Relaxed crystal structures

Zn3(BO3)2 (R-3c), relaxed in HSE06:
{"group": "R-3c", "cell": {"a": 7.824, "c": 14.469}, "sites": [["Zn", "18e", 0.3185, 0, 0.25], ["B", "12c", 0, 0, 0.3429], ["O", "36f", 0.2022, 0.1039, 0.3423]]}

Zn3(BO3)2 (P-1), relaxed in HSE06:
{"group": "P-1", "cell": {"a": 6.427, "b": 8.349, "c": 10.007, "alpha": 89.54, "beta": 89.38, "gamma": 71.91}, "sites": [["Zn", "2i", 0.0212, 0.2916, 0.4176], ["Zn", "2i", 0.106, 0.0691, 0.1577], ["Zn", "2i", 0.2245, 0.1046, 0.6768], ["Zn", "2i", 0.2517, 0.4039, 0.0785], ["Zn", "2i", 0.441, 0.7176, 0.179], ["Zn", "2i", 0.4741, 0.7196, 0.6607], ["B", "2i", 0.1587, 0.5773, 0.3259], ["B", "2i", 0.1784, 0.5855, 0.8235], ["B", "2i", 0.3336, 0.8964, 0.9161], ["B", "2i", 0.3391, 0.9351, 0.4121], ["O", "2i", 0.0107, 0.312, 0.1186], ["O", "2i", 0.0215, 0.7135, 0.3912], ["O", "2i", 0.1659, 0.0023, 0.8422], ["O", "2i", 0.183, 0.0645, 0.3501], ["O", "2i", 0.2276, 0.5951, 0.1981], ["O", "2i", 0.2305, 0.4222, 0.3874], ["O", "2i", 0.2359, 0.6179, 0.6957], ["O", "2i", 0.3017, 0.4482, 0.8936], ["O", "2i", 0.3241, 0.9041, 0.0529], ["O", "2i", 0.3333, 0.9149, 0.5485], ["O", "2i", 0.4962, 0.1744, 0.6629], ["O", "2i", 0.4975, 0.2193, 0.1484]]}
